Relaxed structures from a DFT study of AlCl3 adsorbed on Al/Ni-terminated NiAl(110) precovered with 12.8 Al per nm²

They can include metastable forms and reference structures, such as a clean host or a free molecule. Learned potentials proposed many of the starting structures, and made any amorphous part.

A slab (Al45Cl3Ni32), relaxed in rev-vdW-DF2 with the first 32 atoms held:
80
Lattice="9.9787 0 0 -3.3262 9.408 0 0 0 25" pbc="T T F"
Ni 0 0 6
Al 2.495 0 6
Ni 4.989 0 6
Al 7.484 0 6
Al -0.832 2.352 6
Ni 1.663 2.352 6
Al 4.158 2.352 6
Ni 6.652 2.352 6
Ni -1.663 4.704 6
Al 0.832 4.704 6
Ni 3.326 4.704 6
Al 5.821 4.704 6
Al -2.495 7.056 6
Ni 0 7.056 6
Al 2.495 7.056 6
Ni 4.989 7.056 6
Al 0.832 1.176 8.037
Ni 3.326 1.176 8.037
Al 5.821 1.176 8.037
Ni 8.316 1.176 8.037
Ni 0 3.528 8.037
Al 2.495 3.528 8.037
Ni 4.989 3.528 8.037
Al 7.484 3.528 8.037
Al -0.832 5.88 8.037
Ni 1.663 5.88 8.037
Al 4.158 5.88 8.037
Ni 6.653 5.88 8.037
Ni -1.663 8.232 8.037
Al 0.832 8.232 8.037
Ni 3.326 8.232 8.037
Al 5.821 8.232 8.037
Al -2.494 7.058 10.031
Al -0.833 9.406 10.035
Ni 4.983 0 10.085
Al 7.482 0.007 10.051
Ni 1.665 2.346 10.085
Al 9.14 2.347 10.051
Al 4.163 2.36 10.075
Ni 6.654 2.353 10.084
Ni -1.66 4.705 10.076
Al 0.839 4.705 10.051
Ni 3.326 4.706 10.085
Al 5.82 4.703 10.069
Al 2.492 7.047 10.051
Ni -0.003 7.06 10.069
Ni 4.989 7.06 10.076
Ni -3.322 9.406 10.069
Ni -1.668 8.226 12.021
Ni 3.296 1.133 12.078
Al 0.802 1.165 12.124
Al 5.8 1.17 12.13
Ni 8.275 1.195 12.065
Ni -0.001 3.522 12.056
Al 2.496 3.507 12.13
Ni 5.006 3.552 12.099
Al 7.49 3.553 12.134
Ni 1.694 5.849 12.065
Al -0.81 5.884 12.116
Al 4.178 5.894 12.134
Ni 6.69 5.934 12.064
Al 0.831 8.201 12.124
Ni 3.32 8.229 12.056
Al 5.817 8.254 12.116
Al 4.067 2.224 14.107
Al -0.714 2.371 14.121
Al 0.723 4.649 14.125
Al 5.937 4.868 14.143
Al 7.48 7.051 14.124
Al 2.473 7.173 14.121
Al 4.141 9.288 14.125
Al -0.84 9.397 14.061
Al 6.642 2.369 14.649
Al 3.345 4.7 14.65
Al 0.014 7.008 15.097
Al 6.601 9.404 15.096
Al 2.635 0.204 16.641
Cl 0.48 0.171 17.42
Cl 0 7.571 17.421
Cl 3.675 1.679 17.766

A slab (Al45Cl3Ni32), relaxed in rev-vdW-DF2 with the first 32 atoms held:
80
Lattice="9.9787 0 0 -3.3262 9.408 0 0 0 25" pbc="T T F"
Ni 0 0 6
Al 2.495 0 6
Ni 4.989 0 6
Al 7.484 0 6
Al -0.832 2.352 6
Ni 1.663 2.352 6
Al 4.158 2.352 6
Ni 6.652 2.352 6
Ni -1.663 4.704 6
Al 0.832 4.704 6
Ni 3.326 4.704 6
Al 5.821 4.704 6
Al -2.495 7.056 6
Ni 0 7.056 6
Al 2.495 7.056 6
Ni 4.989 7.056 6
Al 0.832 1.176 8.037
Ni 3.326 1.176 8.037
Al 5.821 1.176 8.037
Ni 8.316 1.176 8.037
Ni 0 3.528 8.037
Al 2.495 3.528 8.037
Ni 4.989 3.528 8.037
Al 7.484 3.528 8.037
Al -0.832 5.88 8.037
Ni 1.663 5.88 8.037
Al 4.158 5.88 8.037
Ni 6.653 5.88 8.037
Ni -1.663 8.232 8.037
Al 0.832 8.232 8.037
Ni 3.326 8.232 8.037
Al 5.821 8.232 8.037
Al 7.493 0.013 10.044
Al 4.164 2.365 10.049
Al 2.485 7.044 10.044
Al -0.842 9.398 10.049
Ni 0.001 0.003 10.095
Ni 4.989 0.001 10.065
Ni 1.667 2.349 10.095
Al -0.826 2.358 10.055
Ni 6.653 2.354 10.062
Al 0.828 4.696 10.055
Ni 3.324 4.702 10.095
Al 5.816 4.71 10.058
Ni 8.311 4.707 10.073
Ni -0.002 7.054 10.061
Ni 4.977 7.065 10.093
Al 7.477 7.058 10.058
Ni 3.324 1.178 12.026
Ni 8.349 1.187 12.046
Ni 1.664 5.845 12.047
Ni 3.319 8.237 12.022
Al 5.823 1.19 12.112
Ni -0.024 3.545 12.115
Al 7.471 3.513 12.098
Ni 4.975 3.556 12.068
Al -0.822 5.898 12.099
Al 4.173 5.891 12.149
Ni 6.676 5.863 12.105
Ni -1.694 8.236 12.068
Al 0.819 8.226 12.111
Al 5.816 8.214 12.149
Al 0.835 1.191 12.156
Al 2.481 3.52 12.156
Al 2.505 7.151 14.027
Al 4.074 9.365 14.027
Al 2.6 0.046 14.087
Al 4.148 2.239 14.087
Al 9.088 2.47 14.173
Al 0.701 4.72 14.173
Al 5.949 4.686 14.167
Al -2.436 6.94 14.166
Al 3.331 4.705 14.687
Al -3.324 9.403 14.686
Al 6.572 2.212 15.171
Al 0.102 7.176 15.172
Al 2.937 8.499 16.417
Cl 6.221 1.244 17.331
Cl 0.894 7.82 17.335
Cl 4.395 7.468 17.592

A slab (Al45Cl3Ni32), relaxed in rev-vdW-DF2 with the first 32 atoms held:
80
Lattice="9.9787 0 0 -3.3262 9.408 0 0 0 25" pbc="T T F"
Ni 0 0 6
Al 2.495 0 6
Ni 4.989 0 6
Al 7.484 0 6
Al -0.832 2.352 6
Ni 1.663 2.352 6
Al 4.158 2.352 6
Ni 6.652 2.352 6
Ni -1.663 4.704 6
Al 0.832 4.704 6
Ni 3.326 4.704 6
Al 5.821 4.704 6
Al -2.495 7.056 6
Ni 0 7.056 6
Al 2.495 7.056 6
Ni 4.989 7.056 6
Al 0.832 1.176 8.037
Ni 3.326 1.176 8.037
Al 5.821 1.176 8.037
Ni 8.316 1.176 8.037
Ni 0 3.528 8.037
Al 2.495 3.528 8.037
Ni 4.989 3.528 8.037
Al 7.484 3.528 8.037
Al -0.832 5.88 8.037
Ni 1.663 5.88 8.037
Al 4.158 5.88 8.037
Ni 6.653 5.88 8.037
Ni -1.663 8.232 8.037
Al 0.832 8.232 8.037
Ni 3.326 8.232 8.037
Al 5.821 8.232 8.037
Al 9.137 2.34 10.044
Al 0.839 4.718 10.044
Al 5.81 4.695 10.048
Al -2.49 7.069 10.049
Al 2.49 0.006 10.057
Ni 4.984 0.004 10.073
Ni 1.651 2.361 10.093
Al 4.151 2.355 10.058
Ni 6.65 2.351 10.06
Ni -1.664 4.705 10.065
Ni 3.326 4.707 10.096
Ni 0 7.059 10.063
Al 2.5 7.062 10.054
Ni 4.992 7.053 10.095
Al 4.154 9.401 10.055
Ni 6.65 9.407 10.095
Ni 8.316 1.142 12.047
Ni -0.009 3.533 12.022
Ni 1.695 5.892 12.046
Ni 6.647 5.881 12.026
Al 0.846 1.188 12.149
Ni 3.35 1.162 12.105
Al 5.83 1.195 12.098
Al 2.488 3.512 12.149
Ni 4.957 3.534 12.069
Al 7.471 3.522 12.11
Al -0.831 5.894 12.112
Al 0.817 8.218 12.099
Ni -1.678 8.261 12.066
Ni 3.301 8.251 12.115
Al 4.159 5.897 12.157
Al 5.807 8.226 12.155
Al -0.822 2.449 14.026
Al 0.745 4.664 14.028
Al 5.925 4.75 14.089
Al 7.471 6.945 14.085
Al 7.352 0.018 14.173
Al 4.217 2.24 14.167
Al 2.435 7.175 14.174
Al -0.703 9.394 14.165
Al 0.005 0.002 14.685
Al 3.325 4.702 14.686
Al 6.756 2.473 15.168
Al -0.085 6.92 15.173
Al -0.391 3.805 16.418
Cl 7.548 3.106 17.333
Cl -0.453 5.957 17.333
Cl 1.068 2.784 17.599
